Relaxed point defects in PaCo2Si2 (I4/mmm)

Each is one defect in a periodic cell, named by the atoms that it adds and removes. Nearby atoms may have rearranged, and its site needn't be the most stable one. Unless it was free, the lattice is the bulk crystal's, which may come from another functional.

One Pa vacancy (Co24Pa11Si24, net moment 14.2 μB), relaxed in r2SCAN:
59
Lattice="5.9751 5.9751 4.6342 3.9834 -3.9834 9.2683 0 0 -18.5367" pbc="T T T"
Si 0.003 0.003 -15.099
Si 4.009 4.009 -15.121
Pa 2.02 2.02 -13.889
Si 0.004 0.004 -12.677
Si 4.016 4.016 -12.685
Co 2.001 -0.01 -11.575
Co 3.986 2.003 -11.588
Co 5.972 3.978 -11.538
Si 2.024 -2.023 -10.484
Si 1.992 1.992 -10.479
Si 5.974 1.983 -10.478
Pa 0 0 -9.268
Pa 3.981 -0.009 -9.267
Pa 3.981 3.981 -9.254
Si 2.023 -2.024 -8.052
Si 1.988 1.988 -8.058
Si 5.974 1.985 -8.058
Co 1.999 -0.012 -6.959
Co 5.984 -0.009 -6.951
Co 3.985 1.99 -6.951
Co 7.963 1.987 -6.993
Co 3.988 -1.988 -6.91
Co 5.987 3.976 -6.944
Si 3.99 0.001 -5.845
Si 3.987 3.987 -5.844
Pa 1.992 -1.992 -4.634
Pa 1.994 1.994 -4.648
Pa 5.984 1.994 -4.635
Si 3.992 0.001 -3.425
Si 3.983 3.983 -3.423
Co 1.997 0.003 -2.365
Co 3.973 -1.983 -2.306
Co 5.986 0.003 -2.32
Co 3.972 1.989 -2.315
Co 7.961 1.989 -2.269
Co 5.985 3.975 -2.328
Si 1.96 -1.959 -1.216
Si 1.959 1.959 -1.218
Si 5.967 1.991 -1.21
Si 5.971 5.971 -1.226
Pa 3.975 -0.003 0.001
Pa 3.955 3.955 -0.014
Si 1.959 -1.96 1.216
Si 1.966 1.966 1.218
Si 5.969 1.991 1.211
Si 5.972 5.972 1.196
Co 3.972 -1.984 2.31
Co 5.973 0.002 2.317
Co 3.975 2 2.317
Co 7.959 2.003 2.325
Co 5.97 3.98 2.276
Co 1.995 0.005 2.359
Si 3.984 0.006 3.424
Pa 1.992 -1.992 4.634
Pa 5.978 2 4.633
Si 3.984 0.008 5.844
Co 3.986 -1.986 6.904
Co 7.958 2.002 6.94
Co 5.972 -0.011 6.954

One Co vacancy (Co23Pa12Si24, net moment 14.4 μB), relaxed in r2SCAN:
59
Lattice="5.9751 5.9751 4.6342 3.9834 -3.9834 9.2683 0 0 -18.5367" pbc="T T T"
Si 3.993 3.982 -15.109
Pa 1.986 -1.982 -13.911
Pa 2.009 1.989 -13.908
Si 3.985 3.974 -12.696
Co 1.988 -0.004 -11.585
Co 3.978 1.985 -11.584
Co 5.975 4.016 -11.575
Si 5.975 2.003 -10.48
Si 2.004 -1.987 -10.448
Pa 3.983 0.021 -9.264
Si 5.981 2.01 -8.058
Si 2.086 -1.991 -7.985
Co 1.966 0.026 -6.951
Co 5.996 0.024 -6.954
Co 3.984 1.961 -6.94
Co 7.965 1.998 -6.928
Co 5.983 3.996 -6.949
Si 3.984 -3.886 -5.917
Si 3.983 -0.094 -5.918
Si 3.99 3.981 -5.85
Pa 2 1.985 -4.641
Pa 5.972 1.994 -4.634
Pa 5.982 5.967 -4.627
Si 3.988 -3.97 -3.454
Si 3.978 -0.012 -3.455
Si 3.986 3.976 -3.418
Co 3.984 -1.99 -2.32
Co 1.996 0.004 -2.317
Co 5.969 0.002 -2.34
Co 3.971 1.983 -2.319
Co 7.943 1.971 -2.314
Co 6.005 3.982 -2.328
Si 1.998 -1.998 -1.216
Si 5.969 -1.985 -1.216
Si 5.957 1.986 -1.211
Pa 3.973 0.006 0.008
Pa 7.972 0.006 -0.01
Pa 7.946 3.984 -0.005
Si 5.976 -1.978 1.204
Si 5.963 1.992 1.212
Co 3.985 -1.993 2.317
Co 2.015 -0.023 2.317
Co 5.979 0.003 2.319
Co 3.951 1.992 2.306
Co 7.973 1.99 2.294
Co 5.982 3.988 2.316
Si 3.995 -0.002 3.429
Pa 5.976 1.99 4.634
Pa 5.977 5.958 4.639
Si 7.969 3.972 5.839
Si 3.99 -0.006 5.85
Co 7.964 1.988 6.949
Co 3.982 -1.992 6.954
Co 5.976 -0.006 6.974
Si 5.962 -1.996 8.088
Si 9.945 1.991 8.064
Pa 7.96 -0.005 9.278
Si 9.951 1.997 10.484
Si 5.877 -1.992 10.551

One Si vacancy (Co24Pa12Si23, net moment 15.9 μB), relaxed in r2SCAN:
59
Lattice="5.9751 5.9751 4.6342 3.9834 -3.9834 9.2683 0 0 -18.5367" pbc="T T T"
Pa 0.015 0.001 -18.507
Co 1.954 -0.013 -11.584
Co 3.967 2.015 -11.58
Co 5.987 3.966 -11.576
Si 1.976 1.972 -10.461
Si 5.963 1.976 -10.456
Pa 3.996 3.99 -9.259
Pa 7.936 3.996 -9.254
Pa 3.968 0.001 -9.242
Si 5.972 1.998 -8.035
Co 3.998 -1.979 -6.941
Co 1.979 -0.024 -6.946
Co 5.977 0.011 -6.911
Co 3.98 2 -6.934
Co 7.959 1.993 -6.934
Co 5.971 3.992 -6.919
Si 3.971 0.014 -5.824
Si 7.964 0.018 -5.792
Si 7.955 3.972 -5.795
Pa 2.004 -2.002 -4.629
Pa 5.954 -1.997 -4.607
Pa 5.947 1.994 -4.607
Pa 5.973 5.967 -4.612
Si 3.959 -0.007 -3.41
Si 7.944 0.091 -3.332
Si 7.946 3.891 -3.332
Co 3.972 -2.003 -2.309
Co 1.974 -0.003 -2.296
Co 5.937 -0.026 -2.293
Co 3.998 1.989 -2.294
Co 5.937 4.006 -2.296
Si 6.04 1.992 -1.258
Co 9.864 1.989 -1.199
Pa 3.976 0.006 0.008
Pa 3.983 3.983 0.012
Si 2.005 -2 1.219
Si 5.97 -1.995 1.228
Si 2.013 2.01 1.224
Si 5.982 1.998 1.203
Si 9.919 1.986 1.162
Co 3.982 -1.988 2.34
Co 1.942 0.003 2.34
Co 5.966 0.009 2.316
Co 3.989 2.004 2.347
Co 7.956 1.995 2.349
Co 5.959 3.981 2.337
Si 3.974 -3.973 3.449
Si 3.982 0.007 3.437
Si 7.952 0.006 3.441
Si 7.961 3.981 3.44
Pa 5.963 -1.991 4.653
Pa 5.955 1.994 4.66
Si 3.958 -0.001 5.868
Si 7.943 0.001 5.859
Co 3.964 -1.991 6.989
Co 5.956 -0.004 6.966
Co 7.958 1.987 6.972
Si 5.973 -1.991 8.073
Si 9.947 1.995 10.498
